Relaxed point defects in PTiAlN4 (R3)

Each is one defect in a periodic cell, named by the atoms that it adds and removes. Nearby atoms may have rearranged, and its site needn't be the most stable one. Unless it was free, the lattice is the bulk crystal's, which may come from another functional.

Fe in place of one Al atom (Al11FeN48P12Ti12, charge -1, atomic moments summing to 3.7 μB), relaxed in r2SCAN:
84
Lattice="6.7895 3.9199 -6.143 -6.7895 3.9199 -6.143 0 7.8398 6.143" pbc="T T T"
N -2.169 6.535 -10.038
N 2.231 6.634 -10.013
N -0.077 10.363 -10.02
Ti -1.671 5.601 -8.427
Ti 2.759 7.539 -8.424
Ti -1.138 10.355 -8.411
Fe -2.777 8.108 -6.951
Al 1.143 5.262 -6.933
Al 1.646 10.138 -6.93
N -2.021 6.297 -6.693
N 2.265 6.774 -6.702
N -0.197 10.393 -6.673
N 2.236 9.168 -5.461
Al -4.095 3.714 -5.37
N 0.05 5.2 -5.436
P -1.56 5.483 -5.366
Al 5.617 6.349 -5.377
P 2.772 7.623 -5.387
N -2.205 9.128 -5.37
P -1.165 10.381 -5.354
Al -1.524 13.46 -5.37
N -2.276 4.014 -5.316
N 4.552 4.842 -5.261
N 4.402 7.74 -5.349
N -2.116 11.717 -5.324
N -4.873 5.38 -5.189
N 0.314 13.314 -5.195
N -1.866 6.318 -3.988
N 2.201 6.974 -3.989
N -0.299 10.252 -3.958
N 2.397 3.994 -3.867
P 4.028 4.132 -3.893
Ti -2.682 8.056 -3.882
Ti 1.128 5.399 -3.849
P -5.252 6.203 -3.84
N -4.557 7.682 -3.833
Ti 1.58 10.048 -3.848
N 2.134 11.865 -3.833
P 1.195 13.205 -3.833
N -0.209 2.496 -3.624
N 4.695 10.307 -3.629
N -4.516 10.702 -3.632
N 4.518 4.961 -2.576
N -4.827 5.387 -2.456
N 0.281 13.25 -2.461
P -1.196 2.503 -2.308
N -2.129 3.848 -2.261
Al -1.542 5.592 -2.302
Al 2.708 7.624 -2.297
N 4.511 7.983 -2.274
P 5.207 9.454 -2.314
Al -1.171 10.274 -2.301
P -4.009 11.544 -2.312
N -2.385 11.653 -2.264
N 0.29 5.49 -2.125
N -2.2 8.741 -2.14
N 1.915 9.29 -2.118
N -0.349 2.333 -0.917
N 4.922 10.272 -0.919
N -4.586 10.886 -0.915
Ti 1.57 2.219 -0.783
N 2.04 4.018 -0.762
P 1.166 5.384 -0.762
N -2.185 6.496 -0.813
N 2.211 6.643 -0.792
N -4.373 7.921 -0.768
P -2.743 8.032 -0.786
Ti -5.668 9.315 -0.79
P 1.548 10.11 -0.768
N -0.068 10.362 -0.805
N 2.24 11.589 -0.772
Ti 4.098 11.99 -0.821
N 0.252 5.434 0.619
N -2.233 8.787 0.598
N 1.964 9.301 0.614
Ti -1.678 5.594 0.787
Ti 2.781 7.535 0.793
Ti -1.104 10.356 0.793
Al 1.147 5.276 2.276
Al -2.802 8.124 2.268
Al 1.656 10.125 2.283
N 0.031 5.28 3.75
N -2.255 9.099 3.738
N 2.251 9.171 3.754

Fe in place of one Al atom (Al11FeN48P12Ti12, charge +1, atomic moments summing to 3.7 μB), loosely relaxed in r2SCAN:
84
Lattice="6.7895 3.9199 -6.143 -6.7895 3.9199 -6.143 0 7.8398 6.143" pbc="T T T"
N -2.171 6.52 -10.025
N 2.204 6.605 -9.958
N -0.037 10.344 -10.046
Ti -1.671 5.607 -8.435
Ti 2.788 7.537 -8.404
Ti -1.102 10.391 -8.44
Al 1.141 5.252 -6.942
Al -2.821 8.162 -6.95
Al 1.654 10.134 -6.909
N -2.078 6.436 -6.714
N 2.27 6.76 -6.699
N -0.216 10.357 -6.708
N -0.01 5.217 -5.472
N -2.259 9.116 -5.464
N -2.315 4.124 -5.364
P -1.589 5.62 -5.393
Al 5.629 6.353 -5.39
P 2.778 7.612 -5.383
N 4.409 7.735 -5.356
N 2.232 9.156 -5.449
P -1.197 10.362 -5.389
Al -1.533 13.452 -5.378
Fe -4.102 3.704 -5.345
N -2.122 11.707 -5.345
N 4.574 4.84 -5.21
N -4.794 5.386 -5.155
N 0.307 13.296 -5.191
N -1.855 6.397 -3.982
N 2.202 6.953 -3.991
N -0.343 10.192 -3.992
Ti 1.121 5.389 -3.862
Ti -2.677 8.123 -3.856
Ti 1.554 10.021 -3.854
N 2.408 4.002 -3.841
P 4.042 4.133 -3.849
P -5.215 6.212 -3.784
N -4.532 7.686 -3.822
N 2.128 11.841 -3.831
P 1.17 13.158 -3.826
N -0.22 2.502 -3.657
N 4.726 10.308 -3.639
N -4.491 10.68 -3.65
N 4.54 4.913 -2.476
N 0.249 13.206 -2.459
N -4.802 5.394 -2.427
P -4.002 11.548 -2.35
P -1.188 2.506 -2.323
N -2.102 3.861 -2.276
Al -1.522 5.617 -2.301
Al 2.702 7.618 -2.305
N 4.514 7.979 -2.282
P 5.211 9.458 -2.317
Al -1.161 10.283 -2.304
N -2.38 11.669 -2.273
N 0.314 5.457 -2.132
N -2.213 8.771 -2.119
N 1.895 9.28 -2.122
N -0.313 2.329 -0.933
N 4.922 10.283 -0.924
N -4.599 10.905 -0.949
Ti 1.585 2.166 -0.801
N 2.116 3.986 -0.773
P 1.195 5.344 -0.773
N -2.165 6.516 -0.803
N 2.251 6.596 -0.813
N -4.375 7.929 -0.752
P -2.743 8.045 -0.769
Ti -5.671 9.311 -0.786
P 1.552 10.102 -0.766
N -0.072 10.363 -0.79
N 2.242 11.585 -0.761
Ti 4.097 12.001 -0.794
N 0.277 5.391 0.602
N -2.246 8.82 0.612
N 1.983 9.288 0.602
Ti -1.654 5.586 0.782
Ti 2.779 7.521 0.768
Ti -1.131 10.392 0.779
Al 1.147 5.273 2.273
Al -2.799 8.116 2.28
Al 1.653 10.13 2.255
N 2.244 9.17 3.724
N 0.033 5.244 3.753
N -2.266 9.115 3.751

Fe in place of one Al atom (Al11FeN48P12Ti12, charge +3, atomic moments summing to 2.1 μB), loosely relaxed in r2SCAN:
84
Lattice="6.7895 3.9199 -6.143 -6.7895 3.9199 -6.143 0 7.8398 6.143" pbc="T T T"
N -2.172 6.526 -10.015
N 2.255 6.611 -9.953
N -0.038 10.345 -10.03
Ti -1.665 5.621 -8.429
Ti 2.8 7.551 -8.387
Ti -1.115 10.388 -8.433
Al 1.139 5.25 -6.94
Al -2.835 8.156 -6.948
Al 1.658 10.152 -6.897
N -2.101 6.43 -6.705
N 2.278 6.756 -6.696
N -0.216 10.363 -6.7
N -0.035 5.216 -5.48
N -2.264 9.122 -5.464
N -2.349 4.092 -5.395
P -1.613 5.606 -5.395
Al 5.633 6.356 -5.391
P 2.781 7.605 -5.378
N 4.409 7.737 -5.352
N 2.247 9.161 -5.445
P -1.196 10.364 -5.378
Al -1.528 13.467 -5.371
Fe -4.139 3.688 -5.345
N -2.11 11.715 -5.348
N 4.583 4.843 -5.208
N 0.329 13.344 -5.192
N -4.825 5.338 -5.136
N -1.877 6.368 -3.984
N 2.197 6.964 -3.987
N -0.351 10.187 -3.983
N 2.406 4.012 -3.853
P 4.039 4.143 -3.851
Ti 1.114 5.392 -3.873
Ti -2.661 8.101 -3.861
Ti 1.545 10.025 -3.851
P -5.221 6.2 -3.756
N -4.528 7.662 -3.844
N 2.128 11.853 -3.842
P 1.187 13.175 -3.821
N -0.222 2.498 -3.663
N 4.734 10.301 -3.637
N -4.493 10.677 -3.638
N 4.53 4.909 -2.469
N 0.262 13.225 -2.467
N -4.808 5.395 -2.403
P -3.987 11.575 -2.371
P -1.181 2.494 -2.323
N -2.098 3.849 -2.281
Al -1.521 5.605 -2.302
Al 2.699 7.616 -2.301
N 4.511 7.98 -2.282
P 5.207 9.455 -2.31
Al -1.162 10.28 -2.297
N -2.372 11.674 -2.287
N 0.315 5.462 -2.137
N -2.22 8.768 -2.123
N 1.903 9.282 -2.128
N -0.306 2.322 -0.933
N 4.944 10.284 -0.92
N -4.585 10.98 -0.935
Ti 1.582 2.15 -0.806
N 2.104 3.969 -0.779
P 1.191 5.334 -0.78
N -2.183 6.508 -0.812
N 2.259 6.583 -0.807
N -4.384 7.957 -0.763
P -2.746 8.041 -0.773
Ti -5.66 9.351 -0.785
P 1.553 10.103 -0.772
N -0.072 10.361 -0.786
N 2.243 11.585 -0.767
Ti 4.103 12.001 -0.79
N 0.285 5.393 0.601
N -2.243 8.799 0.611
N 1.977 9.288 0.595
Ti -1.651 5.585 0.777
Ti 2.777 7.53 0.767
Ti -1.14 10.369 0.776
Al 1.652 10.141 2.24
Al 1.153 5.262 2.267
Al -2.796 8.108 2.283
N 2.26 9.188 3.702
N 0.035 5.231 3.756
N -2.252 9.1 3.752

Fe in place of one Al atom (Al11FeN48P12Ti12, charge -3, atomic moments summing to 3.7 μB), loosely relaxed in r2SCAN:
84
Lattice="6.7895 3.9199 -6.143 -6.7895 3.9199 -6.143 0 7.8398 6.143" pbc="T T T"
N -2.172 6.543 -10.095
N 2.224 6.644 -10.011
N -0.077 10.358 -10.044
Ti -1.754 5.638 -8.408
Ti 2.761 7.543 -8.42
Ti -1.13 10.338 -8.423
Fe -2.763 8.036 -7.022
Al 1.125 5.268 -6.94
Al 1.646 10.142 -6.932
N 2.243 6.782 -6.698
N -0.194 10.372 -6.672
N -2.027 6.27 -6.627
N 2.254 9.179 -5.466
Al -4.089 3.721 -5.364
N 0.06 5.167 -5.424
Al 5.621 6.357 -5.398
P 2.771 7.625 -5.386
N 4.394 7.73 -5.353
N -2.217 9.114 -5.383
P -1.173 10.357 -5.359
Al -1.515 13.437 -5.369
N -2.269 3.987 -5.282
N 4.537 4.863 -5.286
P -1.55 5.455 -5.332
N -2.114 11.699 -5.329
N -4.844 5.394 -5.178
N 0.32 13.307 -5.189
N -1.848 6.299 -3.964
N 2.184 6.991 -3.986
N -0.297 10.229 -3.964
N 2.402 4.002 -3.868
P 4.034 4.126 -3.916
Ti -2.682 8.04 -3.907
Ti 1.128 5.398 -3.841
P -5.254 6.213 -3.838
N -4.572 7.693 -3.827
Ti 1.591 10.058 -3.849
N 2.134 11.881 -3.817
P 1.182 13.218 -3.811
N -0.19 2.484 -3.609
N 4.667 10.311 -3.593
N -4.542 10.715 -3.619
N 4.523 4.966 -2.609
N -4.844 5.394 -2.454
N 0.262 13.276 -2.455
P -1.172 2.492 -2.296
Al -1.53 5.572 -2.291
Al 2.714 7.636 -2.303
N 4.516 7.974 -2.275
P 5.203 9.447 -2.305
Al -1.184 10.274 -2.315
P -4.011 11.547 -2.306
N -2.399 11.634 -2.26
N -2.116 3.83 -2.246
N -2.213 8.744 -2.153
N 0.296 5.49 -2.112
N 1.932 9.3 -2.119
N -0.31 2.327 -0.917
N 4.923 10.257 -0.906
N -4.609 10.909 -0.905
Ti 1.643 2.256 -0.782
N -2.199 6.492 -0.848
N 2.205 6.671 -0.803
N -4.377 7.926 -0.764
P -2.743 8.022 -0.8
Ti -5.671 9.322 -0.79
P 1.54 10.117 -0.773
N -0.071 10.352 -0.835
N 2.23 11.597 -0.775
Ti 4.095 11.977 -0.827
N 2.05 4.057 -0.742
P 1.165 5.412 -0.744
N 0.253 5.477 0.628
N -2.226 8.764 0.592
N 1.945 9.312 0.611
Ti -1.712 5.612 0.791
Ti 2.772 7.538 0.795
Ti -1.081 10.336 0.79
Al 1.14 5.291 2.273
Al -2.798 8.119 2.267
Al 1.667 10.134 2.28
N -2.238 9.09 3.743
N 2.299 9.192 3.745
N 0.026 5.281 3.75

Fe in place of one Al atom (Al11FeN48P12Ti12, charge -2, atomic moments summing to 2.9 μB), loosely relaxed in r2SCAN:
84
Lattice="6.7895 3.9199 -6.143 -6.7895 3.9199 -6.143 0 7.8398 6.143" pbc="T T T"
N -2.175 6.547 -10.088
N 2.231 6.634 -10.013
N -0.073 10.357 -10.034
Ti -1.742 5.63 -8.412
Ti 2.761 7.535 -8.424
Ti -1.135 10.346 -8.421
Fe -2.76 8.047 -7.01
Al 1.127 5.267 -6.938
Al 1.642 10.136 -6.931
N 2.257 6.781 -6.698
N -0.198 10.38 -6.672
N -2.037 6.268 -6.634
N 2.243 9.175 -5.46
Al -4.093 3.713 -5.369
N 0.059 5.172 -5.424
Al 5.631 6.353 -5.396
P 2.775 7.627 -5.386
N 4.405 7.741 -5.354
N -2.22 9.12 -5.382
P -1.177 10.364 -5.361
Al -1.519 13.451 -5.375
N -2.272 3.989 -5.283
N 4.538 4.868 -5.281
P -1.552 5.46 -5.335
N -2.117 11.709 -5.335
N -4.851 5.384 -5.182
N 0.319 13.309 -5.194
N -1.85 6.301 -3.963
N 2.2 6.982 -3.989
N -0.305 10.238 -3.961
N 2.398 4.004 -3.868
P 4.032 4.133 -3.911
Ti -2.679 8.042 -3.904
Ti 1.129 5.401 -3.841
P -5.249 6.205 -3.84
N -4.563 7.684 -3.829
Ti 1.574 10.054 -3.85
N 2.128 11.871 -3.821
P 1.18 13.214 -3.816
N -0.198 2.486 -3.622
N 4.689 10.313 -3.622
N -4.538 10.709 -3.631
N 4.518 4.97 -2.601
N -4.827 5.386 -2.454
N 0.268 13.275 -2.456
P -1.175 2.498 -2.3
Al -1.537 5.582 -2.285
Al 2.711 7.631 -2.299
N 4.51 7.985 -2.283
P 5.206 9.452 -2.313
Al -1.184 10.274 -2.306
P -4.013 11.541 -2.311
N -2.401 11.633 -2.263
N -2.121 3.837 -2.247
N 0.292 5.494 -2.114
N -2.201 8.734 -2.147
N 1.918 9.297 -2.122
N -0.312 2.333 -0.923
N 4.922 10.268 -0.919
N -4.605 10.895 -0.912
Ti 1.636 2.247 -0.781
P 1.167 5.401 -0.752
N -2.188 6.494 -0.81
N 2.199 6.669 -0.791
N -4.375 7.919 -0.765
P -2.744 8.031 -0.793
Ti -5.671 9.316 -0.789
P 1.542 10.116 -0.772
N -0.073 10.355 -0.817
N 2.231 11.596 -0.776
Ti 4.093 11.987 -0.823
N 2.051 4.05 -0.748
N 0.246 5.451 0.626
N -2.233 8.782 0.597
N 1.958 9.308 0.609
Ti -1.685 5.601 0.793
Ti 2.779 7.541 0.797
Ti -1.093 10.346 0.794
Al 1.146 5.276 2.276
Al -2.808 8.13 2.271
Al 1.67 10.133 2.28
N 0.029 5.28 3.749
N -2.243 9.097 3.743
N 2.283 9.182 3.744

Fe in place of one Al atom (Al11FeN48P12Ti12, atomic moments summing to 4.6 μB), relaxed in r2SCAN:
84
Lattice="6.7895 3.9199 -6.143 -6.7895 3.9199 -6.143 0 7.8398 6.143" pbc="T T T"
N -2.171 6.517 -10.032
N 2.23 6.628 -10.014
N -0.07 10.379 -10.029
Ti -1.661 5.589 -8.438
Ti 2.764 7.534 -8.426
Ti -1.11 10.397 -8.43
Al 1.148 5.266 -6.935
Fe -2.783 8.131 -6.935
Al 1.649 10.127 -6.932
N -2.056 6.333 -6.698
N 2.277 6.771 -6.704
N -0.214 10.367 -6.694
N 2.226 9.162 -5.459
Al -4.091 3.708 -5.37
N 0.041 5.236 -5.45
P -1.567 5.501 -5.366
Al 5.616 6.357 -5.382
P 2.775 7.621 -5.387
N -2.235 9.126 -5.395
P -1.179 10.383 -5.367
Al -1.525 13.454 -5.378
N -2.276 4.034 -5.332
N 4.403 7.746 -5.348
N -2.126 11.712 -5.34
N 4.569 4.839 -5.229
N -4.88 5.373 -5.192
N 0.312 13.305 -5.197
N -1.869 6.334 -3.986
N 2.211 6.966 -3.986
N -0.323 10.225 -3.976
P 4.039 4.122 -3.874
Ti 1.13 5.4 -3.855
Ti -2.687 8.06 -3.857
Ti 1.57 10.042 -3.853
N 2.411 3.997 -3.84
P -5.245 6.196 -3.841
N -4.547 7.675 -3.831
N 2.127 11.856 -3.83
P 1.195 13.2 -3.838
N -0.212 2.507 -3.629
N 4.703 10.309 -3.632
N -4.512 10.695 -3.633
N 4.557 4.924 -2.526
N -4.831 5.382 -2.46
N 0.273 13.244 -2.464
P -1.198 2.507 -2.314
N -2.128 3.852 -2.267
Al -1.535 5.594 -2.298
Al 2.701 7.632 -2.298
N 4.51 7.985 -2.276
P 5.208 9.461 -2.316
Al -1.171 10.273 -2.302
P -4.013 11.541 -2.314
N -2.384 11.66 -2.276
N 0.302 5.476 -2.125
N -2.21 8.748 -2.129
N 1.909 9.294 -2.12
N -0.346 2.343 -0.92
N 4.92 10.278 -0.921
N -4.578 10.882 -0.917
Ti 1.558 2.194 -0.785
N 2.071 4.011 -0.758
P 1.176 5.382 -0.763
N -2.18 6.5 -0.809
N 2.225 6.636 -0.795
N -4.38 7.914 -0.763
P -2.749 8.033 -0.774
Ti -5.664 9.316 -0.79
P 1.546 10.118 -0.768
N -0.07 10.373 -0.806
N 2.245 11.594 -0.766
Ti 4.101 11.999 -0.807
N 0.267 5.418 0.616
N -2.243 8.797 0.604
N 1.961 9.306 0.613
Ti -1.666 5.595 0.786
Ti 2.764 7.544 0.793
Ti -1.109 10.361 0.79
Al 1.15 5.272 2.279
Al -2.806 8.124 2.274
Al 1.653 10.13 2.283
N -2.253 9.099 3.746
N 0.029 5.259 3.753
N 2.236 9.164 3.755

Fe in place of one Al atom (Al11FeN48P12Ti12, charge +2, atomic moments summing to 2.8 μB), loosely relaxed in r2SCAN:
84
Lattice="6.7895 3.9199 -6.143 -6.7895 3.9199 -6.143 0 7.8398 6.143" pbc="T T T"
N -2.172 6.524 -10.027
N 2.262 6.643 -9.962
N -0.046 10.322 -10.033
Ti -1.659 5.633 -8.438
Ti 2.817 7.546 -8.361
Ti -1.117 10.38 -8.426
Al 1.129 5.247 -6.939
Al -2.834 8.163 -6.943
Al 1.651 10.143 -6.894
N -2.128 6.417 -6.707
N 2.262 6.753 -6.679
N -0.216 10.357 -6.705
N -0.064 5.164 -5.485
N -2.257 9.113 -5.454
N -2.385 4.084 -5.367
P -1.633 5.6 -5.393
Al 5.629 6.352 -5.39
P 2.774 7.611 -5.367
N 4.407 7.734 -5.354
N 2.232 9.161 -5.433
P -1.192 10.362 -5.384
Al -1.526 13.464 -5.383
Fe -4.156 3.684 -5.35
N -2.108 11.714 -5.339
N 4.571 4.841 -5.211
N 0.345 13.374 -5.212
N -4.832 5.314 -5.133
N -1.885 6.367 -3.981
N 2.195 6.945 -3.985
N -0.331 10.2 -3.993
P 4.035 4.138 -3.851
Ti 1.105 5.386 -3.87
Ti -2.678 8.108 -3.859
N 2.399 4.008 -3.847
P -5.234 6.189 -3.751
N -4.54 7.65 -3.85
Ti 1.564 10.043 -3.849
N 2.142 11.881 -3.844
P 1.195 13.192 -3.834
N -0.225 2.495 -3.664
N 4.727 10.309 -3.64
N -4.47 10.66 -3.628
N 4.529 4.903 -2.47
N 0.277 13.262 -2.477
N -4.8 5.385 -2.402
P -3.966 11.576 -2.375
P -1.18 2.498 -2.323
N -2.086 3.861 -2.265
Al -1.517 5.619 -2.294
Al 2.7 7.613 -2.303
N 4.516 7.979 -2.281
P 5.21 9.46 -2.317
Al -1.152 10.274 -2.311
N -2.35 11.685 -2.281
N 0.318 5.461 -2.135
N -2.213 8.769 -2.128
N 1.902 9.283 -2.13
N -0.298 2.315 -0.935
N 4.925 10.287 -0.926
N -4.567 10.989 -0.933
Ti 1.594 2.148 -0.815
N 2.103 3.969 -0.771
P 1.193 5.34 -0.773
N -2.179 6.512 -0.804
N 2.262 6.584 -0.806
N -4.379 7.95 -0.765
P -2.738 8.044 -0.774
Ti -5.654 9.342 -0.809
P 1.554 10.096 -0.77
N -0.072 10.351 -0.793
N 2.232 11.584 -0.762
Ti 4.089 12.001 -0.792
N 0.277 5.389 0.601
N -2.238 8.812 0.605
N 1.988 9.279 0.595
Ti -1.656 5.584 0.783
Ti 2.79 7.516 0.769
Ti -1.132 10.382 0.773
Al 1.649 10.137 2.235
Al 1.149 5.261 2.267
Al -2.778 8.118 2.28
N 2.259 9.182 3.694
N 0.039 5.254 3.756
N -2.272 9.122 3.756
